Computed properties of CaZn2Ga2N4 (Cm)

CaZn2Ga2N4 was modelled from CaMg2Al2N4 (Cm; itself a constructed crystal) by replacing Al by Ga, then replacing Mg by Zn.

r2SCAN: meta-GGA DFT (our DFT code), gave the structure
G0W0@r2SCAN: many-body GW (VASP), at the r2SCAN geometry
PBEsol: plane-wave DFT (our DFT code), relaxed for itself

Computing times, on virtual CPUs of a shared AMD EPYC server
Method | k-points | One run
r2SCAN (our DFT code) | 9×9×9 | 2.7 min on 2 CPUs
PBEsol (our DFT code) | 9×9×9 | 2.8 min on 1 CPU
LMBJ (VASP) | 9×9×9 | not given
HSE06 (our DFT code) | 5×5×5 | 2.2 min on 2 CPUs
DD-PBE0+SOC (our DFT code) | 5×5×5 | 4.3 min on 6 CPUs
G0W0@r2SCAN (VASP) | 4×4×4 | not given
evGW@r2SCAN (VASP) | 3×3×3 | not given
One run is the wall time to compute the 9-atom cell from scratch, at fixed geometry with those k-points, plus any analysis of its bands, orbitals and charges, which differs between methods. One run of DD-PBE0+SOC (our DFT code) leaves out the run for its permittivity.

The G0W0@r2SCAN gap is rough, as its basis and k-mesh aren't fully converged.

The crystal is monoclinic, Cm (No. 8), with a = 11.395 Å, b = 3.235 Å, c = 8.134 Å, β = 133.0°. Its sites are N 2a (0.7142, 0, 0.304), 2a (0.5539, 0, 0.800), 2a (0.3721, 0, 0.097), 2a (0.1611, 0, 0.568); Zn 2a (0.7984, 0, 0.161), 2a (0.3342, 0, 0.505); Ga 2a (0.5909, 0, 0.394), 2a (0.1466, 0, 0.787); Ca 2a (0.9936, 0, 0.990). Ca has 6 N at 2.59 to 2.63 Å; Zn has 4 N at 1.95 to 2.36 Å; Ga has 4 N at 1.89 to 2.03 Å.

At 0 K, r2SCAN finds no imaginary vibration at the zone centre.

Property | r2SCAN | G0W0@r2SCAN | PBEsol
Band gap (eV) | 1.38 | 2.14 | 0.96
Formation energy (eV/atom) | −0.494 | n/a | −0.426
Volume per atom (Å³) | 12.18 | n/a | 12.11
Mean static permittivity | 20.4 | n/a | n/a
Bulk modulus (GPa) | n/a | n/a | 135
Harmonic-mean electron mass (m_e) | 0.186 | n/a | 0.163

In r2SCAN the gap is direct; the valence edge is mainly N p. evGW@r2SCAN tends to overestimate gaps. The self-consistent evGW@r2SCAN in the program VASP gives a band gap of 2.48 eV. Local-orbital PBEsol+D3 in the program SIESTA disagrees on the formation energy, giving −0.738 eV/atom.